Relaxed structures from a DFT study of an adlayer of MeCp on Ru(0001)

They can include metastable forms and reference structures, such as a clean host or a free molecule. Learned potentials proposed many of the starting structures, and made any amorphous part.

A slab (C30H35Ru100), relaxed in rev-vdW-DF2 with the first 50 atoms held:
165
Lattice="13.5531 0 0 -6.7765 11.7373 0 0 0 25" pbc="T T F"
Ru 0 1.565 6
Ru 2.711 1.565 6
Ru 5.421 1.565 6
Ru 8.132 1.565 6
Ru 10.842 1.565 6
Ru -1.355 3.912 6
Ru 1.355 3.912 6
Ru 4.066 3.912 6
Ru 6.777 3.912 6
Ru 9.487 3.912 6
Ru -2.711 6.26 6
Ru 0 6.26 6
Ru 2.711 6.26 6
Ru 5.421 6.26 6
Ru 8.132 6.26 6
Ru -4.066 8.607 6
Ru -1.355 8.607 6
Ru 1.355 8.607 6
Ru 4.066 8.607 6
Ru 6.776 8.607 6
Ru -5.421 10.955 6
Ru -2.711 10.955 6
Ru 0 10.955 6
Ru 2.711 10.955 6
Ru 5.421 10.955 6
Ru 1.355 0.782 8.138
Ru 4.066 0.782 8.138
Ru 6.777 0.782 8.138
Ru 9.487 0.782 8.138
Ru 12.198 0.782 8.138
Ru 0 3.13 8.138
Ru 2.711 3.13 8.138
Ru 5.421 3.13 8.138
Ru 8.132 3.13 8.138
Ru 10.843 3.13 8.138
Ru -1.355 5.477 8.138
Ru 1.355 5.477 8.138
Ru 4.066 5.477 8.138
Ru 6.777 5.477 8.138
Ru 9.487 5.477 8.138
Ru -2.711 7.825 8.138
Ru 0 7.825 8.138
Ru 2.711 7.825 8.138
Ru 5.421 7.825 8.138
Ru 8.132 7.825 8.138
Ru -4.066 10.172 8.138
Ru -1.355 10.172 8.138
Ru 1.355 10.172 8.138
Ru 4.066 10.172 8.138
Ru 6.777 10.172 8.138
Ru 0.01 1.572 10.264
Ru 2.704 1.561 10.262
Ru 5.42 1.557 10.264
Ru 8.124 1.567 10.265
Ru 10.851 1.565 10.268
Ru -1.353 3.913 10.276
Ru 1.35 3.914 10.257
Ru 4.065 3.911 10.286
Ru 6.784 3.913 10.272
Ru 9.491 3.917 10.28
Ru -2.718 6.255 10.258
Ru 0.005 6.263 10.254
Ru 2.719 6.263 10.277
Ru 5.424 6.258 10.268
Ru 8.134 6.258 10.262
Ru -4.071 8.609 10.282
Ru -1.349 8.617 10.276
Ru 1.352 8.618 10.293
Ru 4.069 8.598 10.262
Ru 6.77 8.597 10.301
Ru -5.422 10.947 10.291
Ru 5.42 10.944 10.269
Ru -2.706 10.951 10.256
Ru 0.001 10.964 10.295
Ru 2.701 10.954 10.265
Ru 4.056 0.822 12.293
Ru 12.203 0.786 12.328
Ru 2.733 3.144 12.305
Ru 5.389 3.141 12.317
Ru 8.111 3.148 12.348
Ru 10.851 3.132 12.307
Ru 4.076 5.439 12.32
Ru -1.334 5.469 12.335
Ru 1.37 5.463 12.309
Ru 6.784 5.483 12.318
Ru -2.73 7.819 12.321
Ru 0.004 7.82 12.337
Ru 8.109 7.82 12.324
Ru 6.807 10.143 12.325
Ru 1.328 10.154 12.329
Ru 1.359 0.799 12.383
Ru 6.795 0.803 12.439
Ru 9.483 0.772 12.357
Ru 0.009 3.125 12.444
Ru 2.689 7.796 12.359
Ru -4.053 10.159 12.374
Ru -1.37 10.161 12.379
Ru 4.089 10.151 12.354
Ru 9.504 5.488 12.466
Ru 5.428 7.798 12.451
H -1.4 11.361 14.062
H -4.011 11.311 14.239
C -1.606 7.013 14.333
C 0.256 0.391 14.426
C 12.52 1.084 14.43
C 9.29 2.092 14.386
C -1.655 5.566 14.443
C -2.95 7.533 14.422
C 2.916 9.16 14.394
C 9.02 0.68 14.472
C 1.316 1.368 14.515
C -0.718 2.52 14.51
C 8.036 2.832 14.472
C 2.945 7.716 14.503
C 4.282 9.673 14.455
C 7.561 0.537 14.573
C 6.963 1.837 14.615
C 0.704 2.71 14.581
C 10.471 5.205 14.553
C 9.686 6.399 14.582
C 4.349 7.311 14.624
H -0.725 7.609 14.617
C 5.16 8.489 14.577
C -1.931 10.504 14.566
H 10.254 2.502 14.678
H 2.036 9.744 14.686
H 7.143 11.088 14.743
C -3.349 10.664 14.834
H 5.189 3.062 14.892
H -1.419 3.224 14.948
H 4.16 5.168 14.901
H -3.201 8.485 14.868
H 11.675 0.69 15
H 2.268 1.188 15.015
H 7.965 3.79 14.989
H -0.881 5.035 14.992
H 2.142 7.138 14.966
H 7.849 7.436 15.03
H 4.528 10.58 15.01
H 2.917 11.727 14.976
H 10.135 4.301 15.053
H 1.088 4.804 15.105
H 6.134 8.546 15.063
H 0.324 11.415 15.052
H 2.499 3.738 15.174
C 5.694 2.186 15.34
H 5.779 5.809 15.255
C 4.708 6.032 15.32
H 4.978 1.353 15.363
C 1.415 3.785 15.364
H 7.797 5.697 15.384
C 8.442 6.584 15.4
C -1.367 9.923 15.748
H -0.321 9.656 15.9
C -3.625 10.189 16.129
H 7.863 9.557 16.298
H 5.944 2.454 16.385
H 1.254 3.634 16.449
H 4.424 6.111 16.388
H 8.718 6.797 16.451
C -2.39 9.742 16.679
C -4.941 10.157 16.843
H -5.37 11.165 16.967
H -2.277 9.306 17.673
H -4.832 9.715 17.843

A slab (C30H35Ru100), relaxed in rev-vdW-DF2 with the first 50 atoms held:
165
Lattice="13.5531 0 0 -6.7765 11.7373 0 0 0 25" pbc="T T F"
Ru 0 1.565 6
Ru 2.711 1.565 6
Ru 5.421 1.565 6
Ru 8.132 1.565 6
Ru 10.842 1.565 6
Ru -1.355 3.912 6
Ru 1.355 3.912 6
Ru 4.066 3.912 6
Ru 6.777 3.912 6
Ru 9.487 3.912 6
Ru -2.711 6.26 6
Ru 0 6.26 6
Ru 2.711 6.26 6
Ru 5.421 6.26 6
Ru 8.132 6.26 6
Ru -4.066 8.607 6
Ru -1.355 8.607 6
Ru 1.355 8.607 6
Ru 4.066 8.607 6
Ru 6.776 8.607 6
Ru -5.421 10.955 6
Ru -2.711 10.955 6
Ru 0 10.955 6
Ru 2.711 10.955 6
Ru 5.421 10.955 6
Ru 1.355 0.782 8.138
Ru 4.066 0.782 8.138
Ru 6.777 0.782 8.138
Ru 9.487 0.782 8.138
Ru 12.198 0.782 8.138
Ru 0 3.13 8.138
Ru 2.711 3.13 8.138
Ru 5.421 3.13 8.138
Ru 8.132 3.13 8.138
Ru 10.843 3.13 8.138
Ru -1.355 5.477 8.138
Ru 1.355 5.477 8.138
Ru 4.066 5.477 8.138
Ru 6.777 5.477 8.138
Ru 9.487 5.477 8.138
Ru -2.711 7.825 8.138
Ru 0 7.825 8.138
Ru 2.711 7.825 8.138
Ru 5.421 7.825 8.138
Ru 8.132 7.825 8.138
Ru -4.066 10.172 8.138
Ru -1.355 10.172 8.138
Ru 1.355 10.172 8.138
Ru 4.066 10.172 8.138
Ru 6.777 10.172 8.138
Ru 0.009 1.566 10.264
Ru 2.702 1.556 10.289
Ru 5.423 1.552 10.271
Ru 8.124 1.565 10.264
Ru 10.852 1.568 10.27
Ru -1.355 3.917 10.271
Ru 1.355 3.91 10.258
Ru 4.063 3.906 10.28
Ru 6.776 3.914 10.254
Ru 9.487 3.916 10.277
Ru -2.719 6.26 10.264
Ru 0.01 6.258 10.266
Ru 2.716 6.266 10.267
Ru 5.411 6.262 10.273
Ru 8.131 6.256 10.262
Ru -4.066 8.606 10.269
Ru -1.351 8.618 10.287
Ru 1.361 8.613 10.295
Ru 4.064 8.605 10.263
Ru 6.777 8.601 10.294
Ru -5.416 10.95 10.286
Ru -2.704 10.954 10.258
Ru 0 10.96 10.284
Ru 2.704 10.951 10.263
Ru 5.423 10.953 10.274
Ru 4.059 0.807 12.307
Ru 12.202 0.763 12.327
Ru 2.75 3.108 12.313
Ru 5.414 3.123 12.314
Ru 8.101 3.143 12.34
Ru 10.848 3.132 12.301
Ru -1.364 5.464 12.337
Ru 1.358 5.494 12.343
Ru 6.774 5.484 12.309
Ru -2.733 7.819 12.345
Ru 5.436 7.821 12.314
Ru 8.107 7.813 12.312
Ru 0.011 7.855 12.32
Ru 6.776 10.126 12.345
Ru -4.043 10.164 12.336
Ru 1.37 10.159 12.324
Ru 4.035 10.156 12.31
Ru 1.375 0.781 12.395
Ru 6.797 0.803 12.445
Ru 9.494 0.778 12.363
Ru 0.002 3.104 12.42
Ru 4.086 5.473 12.391
Ru -1.38 10.158 12.4
Ru 9.488 5.481 12.451
Ru 2.725 7.838 12.47
H -1.267 11.272 14.104
H 6.462 9.901 14.346
C 9.353 1.973 14.396
C 8.098 2.73 14.449
C 2.96 5.056 14.431
C -1.794 5.514 14.44
C 1.702 5.815 14.441
C -1.715 6.963 14.364
C 0.207 0.292 14.537
C 9.064 0.567 14.491
C 12.463 0.955 14.452
C -0.826 2.399 14.463
C 0.59 2.614 14.523
C 10.323 5.188 14.55
C 4.071 5.97 14.526
C 2.094 7.237 14.544
C -3.047 7.518 14.463
C 7.608 0.44 14.573
C 1.241 1.29 14.56
C 7.015 1.743 14.596
C 9.562 6.399 14.589
C 3.523 7.34 14.611
C -1.751 10.392 14.616
H 10.302 2.389 14.72
H 3.035 4.011 14.745
H -0.827 7.529 14.653
H -3.776 11.327 14.674
H 5.298 3.032 14.899
H -1.534 3.116 14.867
H -3.261 8.48 14.924
H 11.614 0.529 14.991
H 1.035 3.478 15.01
H 8.03 3.67 15.004
H 9.969 4.279 15.029
H -1.041 4.951 14.993
H 0.842 5.46 15.014
H 5.025 5.709 14.989
H 7.734 7.486 15.011
H 1.444 7.986 14.999
C 7.056 10.614 14.999
H 2.948 11.57 14.953
H 2.203 1.156 15.052
H -5.482 10.221 15.099
H 0.372 11.317 15.051
H 7.59 5.731 15.231
H 5.322 8.38 15.192
H 3.863 9.402 15.204
C -3.047 10.706 15.189
H 5.008 1.322 15.34
C 5.76 2.122 15.332
C 8.275 6.584 15.349
C 4.244 8.39 15.41
H 0.01 9.375 15.602
C -1.021 9.722 15.666
H 6.529 10.514 15.968
H 6.019 2.361 16.382
H 8.499 6.709 16.426
H 4.118 8.183 16.49
C -3.106 10.229 16.498
C -1.843 9.609 16.776
H -4.851 11.234 17.295
H -4.889 9.468 17.477
C -4.224 10.351 17.488
H -1.575 9.144 17.726
H -3.828 10.438 18.511

A slab (C42H49Ru100), relaxed in rev-vdW-DF2 with the first 50 atoms held:
191
Lattice="13.5531 0 0 -6.7765 11.7373 0 0 0 25" pbc="T T F"
Ru 0 1.565 6
Ru 2.711 1.565 6
Ru 5.421 1.565 6
Ru 8.132 1.565 6
Ru 10.842 1.565 6
Ru -1.355 3.912 6
Ru 1.355 3.912 6
Ru 4.066 3.912 6
Ru 6.777 3.912 6
Ru 9.487 3.912 6
Ru -2.711 6.26 6
Ru 0 6.26 6
Ru 2.711 6.26 6
Ru 5.421 6.26 6
Ru 8.132 6.26 6
Ru -4.066 8.607 6
Ru -1.355 8.607 6
Ru 1.355 8.607 6
Ru 4.066 8.607 6
Ru 6.776 8.607 6
Ru -5.421 10.955 6
Ru -2.711 10.955 6
Ru 0 10.955 6
Ru 2.711 10.955 6
Ru 5.421 10.955 6
Ru 1.355 0.782 8.138
Ru 4.066 0.782 8.138
Ru 6.777 0.782 8.138
Ru 9.487 0.782 8.138
Ru 12.198 0.782 8.138
Ru 0 3.13 8.138
Ru 2.711 3.13 8.138
Ru 5.421 3.13 8.138
Ru 8.132 3.13 8.138
Ru 10.843 3.13 8.138
Ru -1.355 5.477 8.138
Ru 1.355 5.477 8.138
Ru 4.066 5.477 8.138
Ru 6.777 5.477 8.138
Ru 9.487 5.477 8.138
Ru -2.711 7.825 8.138
Ru 0 7.825 8.138
Ru 2.711 7.825 8.138
Ru 5.421 7.825 8.138
Ru 8.132 7.825 8.138
Ru -4.066 10.172 8.138
Ru -1.355 10.172 8.138
Ru 1.355 10.172 8.138
Ru 4.066 10.172 8.138
Ru 6.777 10.172 8.138
Ru 4.058 8.618 10.248
Ru 10.839 1.548 10.263
Ru -0.008 1.556 10.262
Ru 2.712 1.579 10.255
Ru 5.417 1.582 10.27
Ru 8.148 1.552 10.277
Ru -1.345 3.919 10.264
Ru 1.365 3.893 10.259
Ru 4.048 3.922 10.321
Ru 6.754 3.913 10.269
Ru 9.482 3.922 10.263
Ru -2.71 6.249 10.274
Ru 5.401 6.25 10.276
Ru -0.01 6.258 10.272
Ru 2.724 6.258 10.259
Ru 8.147 6.258 10.276
Ru -4.062 8.606 10.27
Ru -1.356 8.611 10.29
Ru 1.356 8.614 10.278
Ru 6.784 8.615 10.262
Ru -5.419 10.938 10.271
Ru -2.706 10.942 10.26
Ru -0.002 10.956 10.277
Ru 2.709 10.958 10.278
Ru 5.427 10.958 10.28
Ru 1.336 0.77 12.31
Ru 4.092 0.772 12.294
Ru 6.785 0.778 12.301
Ru 0.018 3.144 12.297
Ru 8.083 3.148 12.311
Ru 10.826 3.134 12.281
Ru 1.381 5.451 12.293
Ru 6.77 5.488 12.292
Ru -2.722 7.82 12.337
Ru 0.019 7.829 12.32
Ru 5.409 7.85 12.29
Ru 8.121 7.827 12.347
Ru -4.042 10.143 12.329
Ru 1.366 10.209 12.336
Ru 4.049 10.2 12.305
Ru 9.524 0.758 12.431
Ru 12.198 0.811 12.379
Ru 5.481 3.147 12.395
Ru -1.341 5.452 12.392
Ru 4.051 5.499 12.44
Ru 9.501 5.454 12.404
Ru 2.723 7.883 12.369
Ru -1.32 10.124 12.37
Ru 6.777 10.161 12.413
Ru 2.698 3.075 12.486
C 10.726 1.902 14.097
H 10.497 3.04 14.136
H 5.407 8.195 14.108
C 6.476 8.637 14.087
C 2.669 0.066 14.213
H 8.002 3.3 14.154
C -2.796 6.363 14.182
C 1.539 7.233 14.197
H -1.295 11.068 14.21
C 6.856 3.065 14.284
C 1.763 5.791 14.341
H -2.886 7.495 14.273
C 1.505 0.906 14.418
C 3.861 0.883 14.377
H 0.569 7.718 14.442
C 3.405 2.265 14.537
C 7.559 7.753 14.501
H -4.127 10.727 14.48
C 12.039 1.525 14.597
H -0.71 2.258 14.6
C -1.538 5.769 14.648
H 7.316 6.697 14.599
C 2.766 7.919 14.585
C -0.932 10.094 14.596
C 1.985 2.269 14.695
C 3.187 5.636 14.699
C 9.757 1.058 14.775
H 1.012 5.181 14.838
H 6.326 5.205 14.809
C 9.69 5.548 14.75
H -0.679 6.405 14.842
C 6.622 9.864 14.825
H 1.247 10.661 14.822
H 0.6 0.517 14.866
H 6.955 0.855 14.858
H 8.723 1.341 14.936
H 8.682 5.887 14.93
H 2.8 8.944 14.947
H 5.817 10.585 14.932
H 4.697 0.546 14.981
H 4.048 2.996 15.02
C 3.695 6.916 15.027
C 6.667 1.874 15.126
C 6.316 4.159 15.11
H 3.592 4.748 15.174
C 0.4 10.058 15.167
H -2.85 9.22 15.387
H 0.374 3.532 15.486
C -1.771 9.317 15.477
C -1.896 4.747 15.599
C 8.253 8.426 15.567
C 11.816 0.638 15.698
C 10.287 4.615 15.673
C 10.472 0.323 15.789
C 1.318 3.067 15.784
C 7.693 9.672 15.785
H 5.585 6.53 16.067
C 4.699 7.172 16.11
H 8.717 3.211 16.24
H 1.977 3.845 16.186
H -1.201 4.209 16.241
H -4.512 7.98 16.174
H 5.023 8.22 16.157
C 6.042 2.217 16.303
C 5.832 3.649 16.29
C 0.36 9.235 16.285
H 12.572 0.318 16.414
C -0.986 8.771 16.481
H 1.082 2.374 16.612
H 3.048 10.158 16.599
C 9.537 3.799 16.678
H -5.127 11.539 16.661
H 1.195 8.981 16.938
C 3.091 11.226 16.871
C -5.5 10.545 16.951
H 5.367 4.217 17.097
H 4.192 6.947 17.068
H 2.062 11.537 17.102
H 5.948 0.255 17.191
H 10.211 3.104 17.2
C 5.607 1.283 17.386
H 9.072 4.458 17.431
H 4.505 1.26 17.474
H -2.521 7.694 17.548
H -0.938 6.898 17.561
C -1.438 7.881 17.597
H -4.717 10.062 17.553
H 7.181 10.704 17.608
H 3.694 11.294 17.79
H 5.997 1.598 18.368
H -1.213 8.32 18.582

A slab (C42H49Ru100), relaxed in rev-vdW-DF2 with the first 50 atoms held:
191
Lattice="13.5531 0 0 -6.7765 11.7373 0 0 0 25" pbc="T T F"
Ru 0 1.565 6
Ru 2.711 1.565 6
Ru 5.421 1.565 6
Ru 8.132 1.565 6
Ru 10.842 1.565 6
Ru -1.355 3.912 6
Ru 1.355 3.912 6
Ru 4.066 3.912 6
Ru 6.777 3.912 6
Ru 9.487 3.912 6
Ru -2.711 6.26 6
Ru 0 6.26 6
Ru 2.711 6.26 6
Ru 5.421 6.26 6
Ru 8.132 6.26 6
Ru -4.066 8.607 6
Ru -1.355 8.607 6
Ru 1.355 8.607 6
Ru 4.066 8.607 6
Ru 6.776 8.607 6
Ru -5.421 10.955 6
Ru -2.711 10.955 6
Ru 0 10.955 6
Ru 2.711 10.955 6
Ru 5.421 10.955 6
Ru 1.355 0.782 8.138
Ru 4.066 0.782 8.138
Ru 6.777 0.782 8.138
Ru 9.487 0.782 8.138
Ru 12.198 0.782 8.138
Ru 0 3.13 8.138
Ru 2.711 3.13 8.138
Ru 5.421 3.13 8.138
Ru 8.132 3.13 8.138
Ru 10.843 3.13 8.138
Ru -1.355 5.477 8.138
Ru 1.355 5.477 8.138
Ru 4.066 5.477 8.138
Ru 6.777 5.477 8.138
Ru 9.487 5.477 8.138
Ru -2.711 7.825 8.138
Ru 0 7.825 8.138
Ru 2.711 7.825 8.138
Ru 5.421 7.825 8.138
Ru 8.132 7.825 8.138
Ru -4.066 10.172 8.138
Ru -1.355 10.172 8.138
Ru 1.355 10.172 8.138
Ru 4.066 10.172 8.138
Ru 6.777 10.172 8.138
Ru 2.706 1.58 10.248
Ru 4.061 8.618 10.244
Ru 10.84 1.547 10.265
Ru -0.012 1.561 10.262
Ru 5.418 1.585 10.269
Ru 8.145 1.556 10.284
Ru -1.347 3.919 10.258
Ru 1.366 3.901 10.263
Ru 4.062 3.915 10.311
Ru 6.757 3.905 10.266
Ru 9.477 3.923 10.27
Ru -2.715 6.247 10.27
Ru -0.004 6.251 10.267
Ru 2.723 6.255 10.259
Ru 5.408 6.26 10.267
Ru 8.147 6.257 10.286
Ru -4.071 8.605 10.264
Ru -1.354 8.599 10.278
Ru 1.354 8.617 10.269
Ru 6.785 8.62 10.27
Ru -5.426 10.945 10.264
Ru -2.704 10.937 10.26
Ru -0.001 10.942 10.268
Ru 2.702 10.955 10.287
Ru 5.428 10.963 10.29
Ru 6.766 0.746 12.306
Ru 1.335 0.791 12.304
Ru 4.076 0.786 12.281
Ru 8.081 3.132 12.327
Ru 10.832 3.142 12.281
Ru 0.013 3.157 12.294
Ru 1.37 5.472 12.317
Ru 6.761 5.478 12.297
Ru -2.731 7.834 12.326
Ru 0.021 7.828 12.299
Ru 5.428 7.853 12.285
Ru -4.058 10.152 12.309
Ru 4.048 10.193 12.308
Ru 9.53 0.787 12.412
Ru 12.191 0.812 12.389
Ru 5.488 3.137 12.4
Ru -1.336 5.471 12.383
Ru 4.05 5.519 12.42
Ru 9.509 5.462 12.406
Ru 8.123 7.841 12.357
Ru 2.709 7.868 12.366
Ru -1.351 10.112 12.375
Ru 1.341 10.18 12.396
Ru 6.777 10.184 12.415
Ru 2.7 3.088 12.475
C 10.738 1.97 14.113
H 10.587 3.134 14.116
C -2.786 6.46 14.146
C -0.213 10.976 14.143
C 2.686 0.13 14.191
H 6.466 0.371 14.173
H 8.06 3.318 14.206
H -2.934 7.604 14.219
H 5.526 8.324 14.158
C 6.559 8.769 14.156
C 1.769 7.288 14.348
C 3.89 0.937 14.361
C 1.529 0.981 14.403
C 6.919 3.231 14.396
H 6.605 5.488 14.352
C 1.755 5.829 14.389
H -4.151 10.792 14.45
C 3.444 2.31 14.536
C 3.155 5.419 14.5
C 3.968 6.581 14.526
C 3.126 7.782 14.519
C 7.67 7.904 14.543
C 12.025 1.551 14.647
H -0.667 2.212 14.575
C -1.5 5.924 14.605
H 0.89 7.876 14.616
C 2.024 2.335 14.694
H -0.653 6.595 14.74
H 3.801 9.89 14.683
C -1.336 10.19 14.687
H -2.369 10.499 14.75
C 6.389 4.52 14.833
C 9.741 5.628 14.762
H 7.433 6.868 14.752
C 0.986 10.43 14.765
H 1.914 10.987 14.812
H 0.634 0.599 14.877
H 4.755 0.611 14.929
C 9.732 1.276 14.888
H 8.685 1.542 14.914
H 0.963 5.317 14.927
H 8.715 5.916 14.926
C 6.712 10.006 14.872
H 4.121 3.008 15.023
H 3.483 4.513 14.977
H 4.955 6.591 14.98
H 5.917 10.736 14.986
C 3.61 8.984 15.297
C 6.625 2.341 15.525
H 0.377 3.529 15.498
H 6.923 1.302 15.64
C -1.802 4.926 15.6
C 8.399 8.614 15.563
C 10.386 4.753 15.705
C -0.822 9.352 15.725
C 11.76 0.778 15.816
C 1.343 3.11 15.791
H 4.552 8.742 15.81
C 0.552 9.514 15.771
C 7.816 9.846 15.795
C 10.386 0.609 15.969
C 5.79 4.397 16.073
H -4.341 8.186 16.148
H 2.908 9.285 16.076
H 1.967 3.913 16.198
H -1.074 4.442 16.249
H -2.145 7.727 16.322
H 8.797 3.426 16.379
H 12.503 0.456 16.544
C 5.937 3.033 16.5
H 1.174 9.025 16.519
H 1.142 2.403 16.619
H 5.307 5.185 16.649
C -1.633 8.608 16.738
H -4.862 11.664 16.653
C 9.67 3.972 16.762
C -5.372 10.734 16.949
H 1.967 11.355 16.995
C 9.722 0.073 17.2
H 10.345 3.251 17.245
H -2.408 9.262 17.171
H 9.29 4.658 17.541
H -6.267 11.026 17.523
H -0.991 8.253 17.557
H -4.705 10.194 17.637
H 4.291 2.391 17.738
H 3.577 11.068 17.711
C 5.393 2.456 17.768
H 9.541 0.896 17.914
H 5.781 1.441 17.94
H 5.653 3.077 18.64

A slab (C42H49Ru100), relaxed in rev-vdW-DF2 with the first 50 atoms held:
191
Lattice="13.5531 0 0 -6.7765 11.7373 0 0 0 25" pbc="T T F"
Ru 0 1.565 6
Ru 2.711 1.565 6
Ru 5.421 1.565 6
Ru 8.132 1.565 6
Ru 10.842 1.565 6
Ru -1.355 3.912 6
Ru 1.355 3.912 6
Ru 4.066 3.912 6
Ru 6.777 3.912 6
Ru 9.487 3.912 6
Ru -2.711 6.26 6
Ru 0 6.26 6
Ru 2.711 6.26 6
Ru 5.421 6.26 6
Ru 8.132 6.26 6
Ru -4.066 8.607 6
Ru -1.355 8.607 6
Ru 1.355 8.607 6
Ru 4.066 8.607 6
Ru 6.776 8.607 6
Ru -5.421 10.955 6
Ru -2.711 10.955 6
Ru 0 10.955 6
Ru 2.711 10.955 6
Ru 5.421 10.955 6
Ru 1.355 0.782 8.138
Ru 4.066 0.782 8.138
Ru 6.777 0.782 8.138
Ru 9.487 0.782 8.138
Ru 12.198 0.782 8.138
Ru 0 3.13 8.138
Ru 2.711 3.13 8.138
Ru 5.421 3.13 8.138
Ru 8.132 3.13 8.138
Ru 10.843 3.13 8.138
Ru -1.355 5.477 8.138
Ru 1.355 5.477 8.138
Ru 4.066 5.477 8.138
Ru 6.777 5.477 8.138
Ru 9.487 5.477 8.138
Ru -2.711 7.825 8.138
Ru 0 7.825 8.138
Ru 2.711 7.825 8.138
Ru 5.421 7.825 8.138
Ru 8.132 7.825 8.138
Ru -4.066 10.172 8.138
Ru -1.355 10.172 8.138
Ru 1.355 10.172 8.138
Ru 4.066 10.172 8.138
Ru 6.777 10.172 8.138
Ru 10.845 1.546 10.268
Ru -0.004 1.552 10.277
Ru 2.704 1.573 10.273
Ru 5.43 1.579 10.255
Ru 8.149 1.552 10.279
Ru -1.343 3.916 10.262
Ru 1.361 3.903 10.279
Ru 4.045 3.911 10.27
Ru 6.764 3.913 10.252
Ru 9.485 3.922 10.27
Ru -0.005 6.244 10.277
Ru -2.708 6.251 10.275
Ru 2.718 6.267 10.277
Ru 5.412 6.254 10.258
Ru 8.143 6.255 10.275
Ru -4.069 8.613 10.275
Ru -1.361 8.614 10.28
Ru 1.359 8.615 10.273
Ru 4.062 8.609 10.26
Ru 6.777 8.612 10.256
Ru -2.701 10.942 10.268
Ru -0.004 10.945 10.278
Ru -5.421 10.961 10.275
Ru 2.705 10.953 10.287
Ru 5.422 10.96 10.284
Ru 4.1 0.803 12.292
Ru 6.777 0.769 12.299
Ru 0.015 3.131 12.312
Ru 10.84 3.122 12.295
Ru 8.083 3.153 12.312
Ru 4.08 5.47 12.32
Ru 6.776 5.502 12.287
Ru -2.723 7.824 12.343
Ru 0.025 7.818 12.311
Ru 5.449 7.792 12.302
Ru 8.13 7.834 12.324
Ru -4.062 10.143 12.304
Ru 1.35 10.202 12.331
Ru 4.067 10.154 12.341
Ru 1.375 0.761 12.377
Ru 9.495 0.763 12.416
Ru 12.198 0.808 12.394
Ru 2.682 3.103 12.424
Ru 5.481 3.159 12.36
Ru -1.362 5.433 12.385
Ru 1.408 5.466 12.357
Ru 9.479 5.476 12.405
Ru 2.704 7.843 12.389
Ru -1.363 10.159 12.397
Ru 6.814 10.155 12.375
C 3.065 1.526 14.125
C 10.706 1.845 14.105
C 1.28 7.263 14.126
C 5.428 9.329 14.135
H 4.188 1.272 14.158
H 10.609 3.001 14.163
C 6.718 3.144 14.241
H 7.864 3.358 14.167
C -2.885 6.406 14.159
H 0.233 7.738 14.223
H -2.855 7.545 14.263
H 4.438 9.853 14.311
C 5.584 7.903 14.457
H -1.768 11.357 14.545
C 2.087 0.535 14.562
C -1.685 5.689 14.6
C 1.498 5.893 14.61
H 4.739 7.242 14.648
C 6.634 9.99 14.625
C -1.377 10.334 14.626
H -4.435 11.209 14.598
C 9.607 1.123 14.732
C 11.945 1.298 14.652
H -0.706 1.906 14.73
H 0.728 5.123 14.663
C 9.524 5.711 14.726
C 2.33 8.074 14.728
H 6.771 0.937 14.817
C 2.74 2.777 14.787
H 6.225 5.303 14.766
H 2.26 9.155 14.803
H 6.662 11.05 14.829
H 8.619 1.547 14.87
H 3.457 3.586 14.896
H 8.56 6.189 14.869
H -0.802 6.261 14.872
C 6.412 1.945 15.034
C 6.102 4.245 15.003
H 0.804 10.816 14.993
C 6.784 7.787 15.245
H -3.293 9.299 15.18
C -0.061 10.2 15.245
C 7.365 9.031 15.421
C -2.227 9.402 15.356
C -2.143 4.667 15.514
C 1.328 1.161 15.601
C 10.036 4.691 15.623
C 2.562 5.96 15.562
C 11.553 0.398 15.703
C 1.688 2.49 15.738
C 2.998 7.27 15.71
C 10.179 0.285 15.759
H 7.051 6.9 15.82
C 5.641 2.288 16.128
C 5.471 3.721 16.111
H -1.491 4 16.081
H 8.374 3.39 16.197
H 2.909 5.133 16.173
C -0.135 9.239 16.231
H 0.612 0.662 16.251
C -1.482 8.737 16.311
H -4.628 10.225 16.404
H 5.443 11.661 16.422
H 0.705 4.28 16.538
C 9.235 3.922 16.626
H 4.349 8.706 16.625
C -5.295 9.372 16.575
H 2.345 10.303 16.567
C 2.648 11.323 16.844
C 1.173 3.34 16.861
H 4.935 4.29 16.872
C 3.808 7.78 16.865
H -4.689 8.511 16.889
H 0.682 8.883 16.861
H 5.465 0.341 17.038
H 3.954 1.285 17.017
H -2.845 7.186 16.963
H 8.502 0.128 17.104
C 5.051 1.355 17.137
H 9.867 3.185 17.143
H 4.543 7.036 17.207
C -1.944 7.715 17.304
H 0.429 2.774 17.441
H 8.82 4.608 17.386
H 7.617 9.645 17.434
H -1.168 6.955 17.486
H 1.985 3.619 17.554
H 3.142 7.999 17.719
H 3.271 11.239 17.747
H 5.239 1.709 18.163
H -2.175 8.181 18.278
